Relaxed structures from a DFT study of Ni(CH2CHCH2)Cp adsorbed on Ni-terminated δ-Ni2Si(100) (axes b < a < c)

They can include metastable forms and reference structures, such as a clean host or a free molecule. Learned potentials proposed many of the starting structures, and made any amorphous part.

A slab (C8H10Ni49Si24), relaxed in rev-vdW-DF2 with the first 32 atoms held:
91
Lattice="10.2355 0 0 -0.551 10.2207 0 0 0 22.5" pbc="T T F"
Ni 0.311 1.679 6
Ni 7.85 4.234 6
Ni 5.154 6.789 6
Ni 2.457 9.344 6
Ni 4.737 0.949 6.646
Ni 2.041 3.504 6.646
Ni 9.58 6.059 6.646
Ni 6.883 8.614 6.646
Si 9.008 0.055 6.872
Si 6.311 2.61 6.872
Si 3.615 5.165 6.872
Si 0.918 7.72 6.872
Si 2.542 1.332 7.232
Si -0.155 3.887 7.232
Si 7.384 6.443 7.232
Si 4.687 8.998 7.232
Ni 8.507 2.226 7.459
Ni 5.81 4.782 7.459
Ni 3.114 7.337 7.459
Ni 0.417 9.892 7.459
Ni 6.777 0.401 8.104
Ni 4.081 2.956 8.104
Ni 1.384 5.511 8.104
Ni 8.923 8.067 8.104
Ni 0.762 2.154 8.508
Ni 8.3 4.709 8.508
Ni 5.604 7.264 8.508
Ni 2.907 9.819 8.508
Ni 9.268 0.329 9.154
Ni 6.571 2.884 9.154
Ni 3.874 5.439 9.154
Ni 1.178 7.994 9.154
Si 4.989 1.222 9.341
Si 2.291 3.776 9.323
Si 7.139 8.881 9.293
Si 9.841 6.33 9.359
Si 6.066 5.04 9.694
Si 8.732 2.494 9.788
Si 3.353 7.58 9.794
Si 0.664 10.135 9.782
Ni 2.792 1.593 9.928
Ni 0.074 4.146 9.949
Ni 7.63 6.689 9.921
Ni 4.914 9.248 9.92
Ni 1.783 6 10.537
Ni 7.17 0.849 10.552
Ni 4.577 3.452 10.585
Ni 9.38 8.47 10.572
Ni 0.353 1.721 11.035
Ni 7.745 4.297 11.111
Ni 5.195 6.672 11.056
Ni 2.532 9.401 11.05
Ni 2.027 3.468 11.547
Ni 6.826 8.571 11.492
Ni 4.759 0.966 11.608
Ni 9.542 6.056 11.618
Si 8.983 0.019 11.899
Si 3.574 5.101 12.008
Si 6.266 2.601 12.129
Ni 8.498 2.229 12.211
Si 7.377 6.429 12.248
Ni 0.437 9.882 12.217
Si 2.573 1.347 12.271
Si -0.166 3.884 12.282
Ni 3.121 7.317 12.251
Si 0.853 7.644 12.273
Si 4.663 9.038 12.255
Ni 5.792 4.81 12.785
Ni 1.39 5.451 12.862
Ni 6.889 0.363 12.971
Ni 4.071 3.011 12.977
Ni 8.838 8.176 12.982
Ni 5.615 7.383 13.522
C 5.167 3.97 14.573
H 3.466 6.146 14.59
C 8.15 0.263 14.684
C 8.673 9.46 14.684
H 4.107 3.638 14.78
H 8.357 1.313 14.901
H 5.909 3.259 14.949
C 5.436 5.346 14.912
C 4.478 6.419 14.917
C 8.073 8.198 14.925
H 9.711 9.712 14.911
C 6.368 9.826 14.93
C 6.614 8.374 15.051
H 6.02 0.077 15.33
H 8.591 7.332 15.342
H 6.39 5.528 15.42
H 4.463 7.087 15.781
H 6.164 7.881 15.918

A slab (C8H10Ni49Si24), relaxed in rev-vdW-DF2 with the first 32 atoms held:
91
Lattice="10.2355 0 0 -0.551 10.2207 0 0 0 22.5" pbc="T T F"
Ni 0.311 1.679 6
Ni 7.85 4.234 6
Ni 5.154 6.789 6
Ni 2.457 9.344 6
Ni 4.737 0.949 6.646
Ni 2.041 3.504 6.646
Ni 9.58 6.059 6.646
Ni 6.883 8.614 6.646
Si 9.008 0.055 6.872
Si 6.311 2.61 6.872
Si 3.615 5.165 6.872
Si 0.918 7.72 6.872
Si 2.542 1.332 7.232
Si -0.155 3.887 7.232
Si 7.384 6.443 7.232
Si 4.687 8.998 7.232
Ni 8.507 2.226 7.459
Ni 5.81 4.782 7.459
Ni 3.114 7.337 7.459
Ni 0.417 9.892 7.459
Ni 6.777 0.401 8.104
Ni 4.081 2.956 8.104
Ni 1.384 5.511 8.104
Ni 8.923 8.067 8.104
Ni 0.762 2.154 8.508
Ni 8.3 4.709 8.508
Ni 5.604 7.264 8.508
Ni 2.907 9.819 8.508
Ni 9.268 0.329 9.154
Ni 6.571 2.884 9.154
Ni 3.874 5.439 9.154
Ni 1.178 7.994 9.154
Si 7.129 8.884 9.236
Si 9.843 6.317 9.319
Si 4.983 1.23 9.384
Si 2.301 3.769 9.353
Si 8.726 2.479 9.769
Si 6.041 5.02 9.792
Si 3.348 7.569 9.788
Si 0.659 10.133 9.771
Ni 7.617 6.699 9.872
Ni 4.92 9.25 9.902
Ni 2.776 1.575 9.973
Ni 0.088 4.14 9.959
Ni 4.498 3.404 10.536
Ni 7.131 0.878 10.58
Ni 1.816 5.944 10.57
Ni 9.367 8.464 10.553
Ni 0.351 1.731 11.007
Ni 7.917 4.306 11.033
Ni 2.515 9.373 11.026
Ni 5.209 6.83 11.079
Ni 6.897 8.621 11.436
Ni 2.016 3.492 11.586
Ni 9.555 6.073 11.551
Ni 4.718 0.888 11.65
Si 9.029 0.077 11.902
Ni 8.454 2.243 12.203
Ni 5.818 4.737 12.236
Si 3.579 5.105 12.249
Si 7.377 6.451 12.182
Ni 3.103 7.316 12.246
Si 0.859 7.636 12.189
Si 4.718 8.968 12.219
Ni 0.432 9.828 12.195
Si 2.486 1.331 12.349
Si 6.226 2.497 12.278
Si -0.187 3.879 12.334
Ni 4.059 2.932 12.879
Ni 1.362 5.493 12.933
Ni 6.952 0.272 13.002
Ni 8.821 8.176 12.952
Ni 0.249 1.524 13.547
C 0.065 4.475 14.294
H 9.346 4.964 14.526
H 0.893 5.201 14.632
H 2.324 2.924 14.749
C 7.803 8.394 14.762
C 9.071 9.036 14.84
C 6.759 9.44 14.786
C 9.421 0.274 14.919
C 7.959 0.48 14.879
C 0.202 3.157 14.96
C 1.394 2.454 15.086
H 7.6 7.378 15.102
H 5.749 9.236 15.143
H -0.247 8.564 15.198
H 7.49 1.393 15.252
H 9.558 2.846 15.531
H 9.952 0.764 15.742
H 1.515 1.655 15.819
